Relaxed surfaces of Ti9C4O2 (P-3c1)

Miller indices refer to the conventional cell with roughly a = 5.3 Å, c = 14.7 Å. A slab's termination, or an adsorbate's site, needn't be the most stable one. Unless it was free, the lattice is the bulk crystal's, which may come from another functional.

A (10-14) slab (32 C, 16 O and 72 Ti atoms, net moment 6.2 μB), relaxed in r2SCAN:
120
Lattice="5.2487 0 0 0 23.3378 0 0 0 25.2487" pbc="T T F"
O 5.119 6.206 7.357
O 0.13 17.874 7.357
Ti 0.824 0.583 7.472
C 0.015 2.43 7.526
Ti 4.487 4.348 7.525
Ti 4.425 12.252 7.472
C 5.233 14.099 7.526
Ti 0.762 16.017 7.525
Ti 0.914 7.967 7.611
Ti 4.335 19.636 7.611
C 2.694 8.733 8.083
C 2.555 20.402 8.083
C 2.676 4.924 8.307
C 2.573 16.593 8.307
Ti 1.779 10.669 8.427
Ti 3.469 22.338 8.427
Ti 1.702 3.089 8.503
Ti 3.515 6.844 8.45
Ti 3.547 14.758 8.503
Ti 1.734 18.513 8.45
C 0.019 11.503 9.12
C 5.229 23.172 9.12
Ti 0.897 5.704 9.243
Ti 4.317 9.596 9.224
Ti 4.352 17.373 9.243
Ti 0.931 21.265 9.224
Ti 4.398 1.803 9.361
O 5.242 7.692 9.383
Ti 0.851 13.472 9.361
O 0.006 19.361 9.383
Ti 1.704 0.619 10.194
O 2.661 2.525 10.228
Ti 1.769 8.44 10.237
Ti 3.545 12.288 10.194
O 2.588 14.194 10.228
Ti 3.48 20.109 10.237
Ti 3.544 4.5 10.302
C 2.625 10.387 10.288
Ti 1.705 16.169 10.302
C 2.624 22.056 10.288
C 0.029 5.216 11.134
Ti 0.812 11.142 11.127
C 5.22 16.885 11.134
Ti 4.437 22.811 11.127
Ti 0.945 3.349 11.214
Ti 4.414 7.207 11.243
Ti 4.304 15.018 11.214
Ti 0.834 18.876 11.243
C 0.012 1.447 11.285
C 5.237 13.116 11.285
Ti 3.496 2.198 12.147
C 2.62 7.933 12.063
Ti 3.466 9.885 12.141
Ti 1.753 13.867 12.147
C 2.628 19.602 12.063
Ti 1.783 21.554 12.141
O 2.645 4.152 12.21
Ti 1.707 6.06 12.168
O 2.604 15.82 12.21
Ti 3.541 17.729 12.168
O 5.228 10.653 13.039
O 0.02 22.322 13.039
Ti 0.872 0.937 13.102
Ti 4.407 4.919 13.107
Ti 0.917 8.745 13.081
Ti 4.377 12.606 13.102
Ti 0.842 16.588 13.107
Ti 4.332 20.413 13.081
C 0.004 6.871 13.186
C 5.245 18.54 13.186
C 2.636 1.688 13.964
Ti 3.459 7.597 14.005
Ti 1.679 11.456 14.035
C 2.612 13.357 13.964
Ti 1.79 19.266 14.005
Ti 3.569 23.125 14.035
Ti 1.812 3.663 14.121
C 2.595 9.589 14.115
Ti 3.436 15.332 14.121
C 2.653 21.258 14.115
Ti 4.329 10.305 14.947
Ti 0.92 21.974 14.947
O 0.036 0.61 15.021
C -0.001 4.417 14.961
Ti 0.856 6.364 15.012
O 5.212 12.279 15.021
C 0.001 16.086 14.961
Ti 4.393 18.033 15.012
Ti 4.328 2.517 15.055
Ti 0.92 14.185 15.055
Ti 1.773 1.332 15.887
O 2.631 7.112 15.866
Ti 3.475 13.001 15.887
O 2.618 18.781 15.866
Ti 3.556 5.209 16.024
Ti 1.727 9.1 16.005
Ti 1.693 16.878 16.024
Ti 3.521 20.769 16.005
C 2.605 3.301 16.129
C 2.644 14.97 16.129
Ti 4.326 0.047 16.745
Ti 0.923 11.716 16.745
Ti 0.845 4.135 16.822
Ti 4.358 7.96 16.799
Ti 4.404 15.804 16.822
Ti 0.891 19.629 16.799
C 5.197 9.88 16.942
C 0.052 21.549 16.942
C 5.179 6.072 17.165
C 0.069 17.741 17.165
Ti 1.71 6.838 17.637
Ti 3.538 18.507 17.637
C 2.64 0.705 17.723
Ti 3.386 10.456 17.724
C 2.609 12.374 17.723
Ti 1.863 22.125 17.724
Ti 3.448 2.552 17.776
Ti 1.8 14.221 17.776
O 2.754 8.599 17.891
O 2.494 20.268 17.891

A (11-23) slab (40 C, 20 O and 90 Ti atoms, net moment 11.6 μB), relaxed in r2SCAN:
150
Lattice="9.0909 0 0 4.5455 16.615 0 0 0 26.3542" pbc="T T F"
O 9.02 1.898 7.687
C 7.395 7.258 7.858
C 3.808 12.375 8.239
Ti 9.097 0.133 8.347
C 10.428 9.262 8.285
C 3.022 3.867 8.352
C 6.044 3.978 8.448
Ti 4.487 5.336 8.443
Ti 11.91 10.673 8.397
O 9.18 14.925 8.411
Ti 1.591 5.388 8.523
Ti 7.57 5.417 8.465
O 4.415 9.457 8.464
Ti 9.083 10.875 8.465
C 12.226 15.22 8.47
Ti 7.552 16.417 8.541
Ti 10.59 16.362 8.499
Ti 5.595 11.192 8.611
Ti 10.926 13.493 8.647
Ti 7.54 2.578 8.75
Ti 1.479 2.535 8.8
Ti 4.566 2.545 8.782
Ti 9.029 7.923 8.822
Ti 2.962 7.981 8.828
Ti 5.914 8.136 8.777
Ti 4.731 13.95 8.772
Ti 7.726 13.555 8.893
C 7.459 11.556 9.519
C 1.513 0.514 9.664
O 4.544 0.622 9.698
O 9.102 6.001 9.714
C 10.55 11.663 9.667
C 2.996 6.151 9.788
Ti 9.168 15.289 10.619
Ti 3.067 4.19 10.658
Ti 6.097 4.173 10.703
Ti 9.044 4.166 10.713
Ti 4.548 9.729 10.736
Ti 10.584 9.721 10.652
Ti 7.48 9.751 10.668
Ti 12.168 15.309 10.679
C 7.577 2.625 10.805
C 6.022 8.139 10.821
O 4.606 13.811 10.81
Ti 6.143 15.308 10.755
C 1.523 2.795 10.922
O 9.027 8.261 10.916
Ti 12.185 12.241 10.948
C 7.653 13.857 10.935
Ti 3.008 1.271 11.039
Ti 7.547 6.75 11.046
Ti 9.045 12.247 11.016
Ti 6.11 12.335 11.027
Ti 6.068 1.201 11.084
Ti 9.152 1.265 11.083
Ti 4.516 6.714 11.088
Ti 10.536 6.758 11.1
O 4.533 4.794 12.014
C 3.009 10.3 11.972
C 10.633 15.821 11.976
C 7.551 4.951 12.101
C 6.052 10.483 12.078
O 4.566 16.02 12.056
Ti 7.568 2.957 12.918
Ti 4.565 14.081 12.918
Ti 1.556 2.926 13.009
Ti 4.501 2.928 13.027
Ti 2.962 8.477 13.048
Ti 6.042 8.538 12.964
Ti 9.144 8.494 13.036
Ti 7.644 14.01 13.009
Ti 10.592 14.008 12.985
C 3.031 1.391 13.143
O 9.122 12.476 13.13
C 12.153 12.658 13.147
C 6.06 1.545 13.212
C 10.574 6.894 13.207
O 4.515 7.075 13.224
Ti 4.59 0.008 13.327
Ti 7.535 0.01 13.346
Ti 5.993 5.541 13.345
Ti 4.492 11.057 13.318
Ti 10.674 11.074 13.306
Ti 3.045 5.543 13.369
Ti 9.072 5.47 13.436
Ti 7.594 11.014 13.391
Ti 6.068 16.594 13.437
O 9.071 3.532 14.298
C 7.585 9.068 14.276
C 6.085 14.6 14.253
O 9.104 14.757 14.341
C 3.003 3.73 14.378
C 10.627 9.251 14.382
Ti 3.023 1.735 15.27
Ti 6.082 1.665 15.315
Ti 9.03 1.671 15.271
Ti 7.526 7.217 15.328
Ti 4.591 7.304 15.338
Ti 6.089 12.801 15.308
Ti 9.12 12.837 15.266
Ti 12.192 12.793 15.254
C 7.567 0.141 15.433
C 5.984 5.694 15.419
Ti 10.542 7.31 15.407
O 4.609 11.291 15.439
C 1.514 0.311 15.549
O 9.031 5.74 15.544
C 7.615 11.413 15.533
Ti 7.494 4.243 15.599
Ti 9.089 9.823 15.618
Ti 4.593 15.385 15.641
Ti 1.468 4.243 15.675
Ti 4.469 4.262 15.735
Ti 3.053 9.831 15.702
Ti 6.157 9.8 15.686
Ti 7.54 15.378 15.651
Ti 10.569 15.361 15.696
C 10.64 13.401 16.566
O 4.534 13.55 16.64
O 4.547 2.314 16.656
C 7.578 2.422 16.69
C 3.086 7.888 16.687
C 6.178 7.996 16.835
Ti 5.911 5.996 17.461
Ti 4.607 11.628 17.532
Ti 10.674 11.57 17.526
Ti 1.551 0.358 17.604
Ti 4.525 0.391 17.573
Ti 7.612 0.401 17.554
Ti 8.906 5.601 17.582
Ti 7.723 11.415 17.577
Ti 2.71 6.058 17.707
Ti 8.041 8.359 17.744
Ti 6.085 3.135 17.813
Ti 12.045 14.164 17.831
Ti 3.047 3.19 17.855
C 1.411 4.331 17.884
O 4.456 4.626 17.943
Ti 4.554 8.676 17.889
O 9.221 10.094 17.89
Ti 6.066 14.134 17.889
Ti 9.15 14.216 17.911
C 7.592 15.574 17.906
Ti 9.084 2.804 18.008
Ti 10.817 8.878 17.957
C 10.614 15.685 18.002
C 9.829 7.176 18.115
C 3.209 10.29 18.07
C 6.241 12.293 18.496
O 9.162 1.039 18.667

A (10-11) slab (24 C, 12 O and 54 Ti atoms, net moment 5.5 μB), relaxed in r2SCAN with the first 37 atoms held:
90
Lattice="5.2487 0 0 2.6243 15.3211 0 0 0 28.3513" pbc="T T F"
Ti 1.772 1.707 11.607
Ti 4.396 6.769 11.691
Ti 6.941 11.924 11.658
O 2.624 7.905 11.988
C 5.249 13.173 12.038
Ti 3.464 14.234 12.32
Ti 3.464 4.028 12.418
Ti 6.169 9.131 12.369
C 5.249 5.088 12.699
O 2.624 10.356 12.749
Ti 4.396 11.493 13.046
Ti 4.397 1.234 13.13
Ti 1.692 6.338 13.079
C 2.624 2.299 13.419
C 5.249 7.628 13.488
Ti 0.932 3.589 13.828
Ti 3.476 8.693 13.778
Ti 6.102 13.755 13.861
C 2.624 4.839 14.208
O 2.624 14.892 14.158
Ti 1.704 0.796 14.539
Ti 4.409 5.899 14.49
Ti 7.034 11.014 14.588
O 5.249 2.022 14.92
C 5.249 12.075 14.87
Ti 3.477 3.158 15.217
Ti 3.556 13.324 15.25
Ti 6.101 8.22 15.3
C 2.624 9.285 15.59
C 5.249 14.615 15.659
Ti 4.397 0.358 15.948
Ti 1.771 5.42 16.032
Ti 4.317 10.576 15.999
O 5.249 6.557 16.329
C 2.624 11.825 16.379
Ti 3.545 7.782 16.709
Ti 6.088 12.886 16.66
Ti 1.694 8.146 7.535
O 5.255 9.116 7.748
Ti 3.721 10.336 8.133
Ti 6.138 5.39 8.168
C 2.671 6.385 8.196
O 5.17 11.703 8.459
Ti 4.304 7.609 8.728
Ti 6.807 12.682 8.841
Ti 1.62 2.649 8.931
C 5.154 3.603 8.932
C 2.631 8.934 9.156
Ti 3.522 4.906 9.421
Ti 6.117 10.1 9.449
Ti 3.583 15.194 9.676
O 2.656 0.945 9.768
C 5.219 6.139 9.872
Ti 4.358 2.122 10.165
Ti 1.783 7.221 10.195
Ti 4.397 12.358 10.266
C 2.618 13.444 10.394
O 2.626 3.367 10.574
Ti 0.854 4.505 10.891
Ti 6.165 14.67 10.86
Ti 3.496 9.562 10.958
C 5.23 0.628 11.33
C 5.257 10.631 11.285
Ti 0.849 2.669 16.715
C 2.644 3.741 17.045
O 5.24 9.018 17.095
Ti 1.742 10.144 17.38
Ti 4.332 4.974 17.477
Ti 4.367 15.188 17.46
C 5.226 0.995 17.738
C 2.668 6.261 17.952
Ti 6.166 7.357 18.063
Ti 3.539 2.255 18.219
Ti 3.438 12.42 18.169
O 5.226 13.581 18.5
C 5.154 3.498 18.719
Ti 1.695 4.475 18.732
Ti 6.979 14.815 18.906
Ti 4.281 9.551 19.004
O 2.64 0.695 19.324
C 2.544 10.716 19.261
Ti 0.924 1.76 19.388
Ti 3.729 6.923 19.586
Ti 6.157 12.076 19.561
C 5.456 7.887 19.847
Ti 4.216 14.304 20.139
C 2.511 13.332 20.164
Ti 6.679 9.376 20.473
C 5.166 10.649 20.583
Ti 3.423 11.556 20.909

A (0001) slab (24 C, 12 O and 54 Ti atoms, net moment 12.2 μB), relaxed in r2SCAN with the first 45 atoms held:
90
Lattice="5.2487 0 0 2.6243 13.6364 0 0 0 30.4341" pbc="T T F"
C 5.249 3.03 12.006
C 2.624 7.576 12.006
C 5.249 12.121 12.006
C 2.624 1.515 12.215
C 5.249 6.061 12.215
C 2.624 10.606 12.215
Ti 4.409 1.561 13.312
Ti 1.692 3.038 13.312
Ti 4.396 4.492 13.312
Ti 1.785 6.106 13.312
Ti 4.317 7.584 13.312
Ti 1.771 9.037 13.312
Ti 4.409 10.652 13.312
Ti 6.941 12.129 13.312
Ti 4.396 13.583 13.312
O 0 0 14.485
O 2.624 4.545 14.485
O 5.249 9.091 14.485
C 5.249 3.03 14.666
C 2.624 7.576 14.666
C 5.249 12.121 14.666
Ti 3.545 0 15.768
Ti 0.852 1.475 15.768
Ti 3.476 3.07 15.768
Ti 0.921 4.545 15.768
Ti 3.476 6.021 15.768
Ti 6.101 7.615 15.768
Ti 3.545 9.091 15.768
Ti 6.101 10.566 15.768
Ti 3.476 12.161 15.768
C 2.624 1.515 16.871
C 5.249 6.061 16.871
C 2.624 10.606 16.871
O 0 0 17.052
O 2.624 4.545 17.052
O 5.249 9.091 17.052
Ti 1.771 0.053 18.225
Ti 4.317 1.507 18.225
Ti 1.785 2.985 18.225
Ti 4.396 4.599 18.225
Ti 1.692 6.053 18.225
Ti 4.409 7.53 18.225
Ti 1.771 9.144 18.225
Ti 4.317 10.598 18.225
Ti 7.034 12.076 18.225
Ti 4.474 7.571 8.55
Ti 1.762 9.062 8.467
Ti 4.43 10.579 8.489
Ti 7.061 12.174 8.534
Ti 1.693 0.108 8.617
Ti 1.796 5.898 8.671
C 5.276 12.167 9.45
C 5.267 5.948 9.493
C 2.666 7.525 9.452
C 2.646 10.594 9.488
C 2.483 1.539 9.626
O 5.282 9.084 9.654
O 2.654 13.63 9.694
O 2.55 4.562 9.836
Ti 3.468 0.034 10.841
Ti 3.457 9.092 10.844
Ti 6.177 10.644 10.834
Ti 3.361 2.99 10.904
Ti 3.577 6.081 10.855
Ti 6.165 7.532 10.861
Ti 3.54 12.04 10.863
Ti 0.895 1.427 10.994
Ti 6.13 4.622 10.993
C 5.271 3.021 19.348
C 5.232 12.148 19.419
C 2.621 1.537 19.509
C 5.257 6.017 19.512
C 2.586 7.576 19.494
C 2.616 10.6 19.621
Ti 3.565 0.03 20.5
Ti 3.482 5.97 20.51
Ti 3.656 9.045 20.5
Ti 0.882 1.566 20.635
Ti 6.074 7.513 20.608
Ti 6.038 10.632 20.557
Ti 3.5 12.197 20.579
Ti 3.602 2.975 20.658
Ti 6.103 4.477 20.657
O 5.37 9.081 21.505
O 7.804 13.624 21.726
O 2.682 4.605 21.82
C 5.364 2.966 22.079
Ti 4.389 1.414 22.827
Ti 4.366 4.516 22.88
Ti 1.927 3.201 22.979
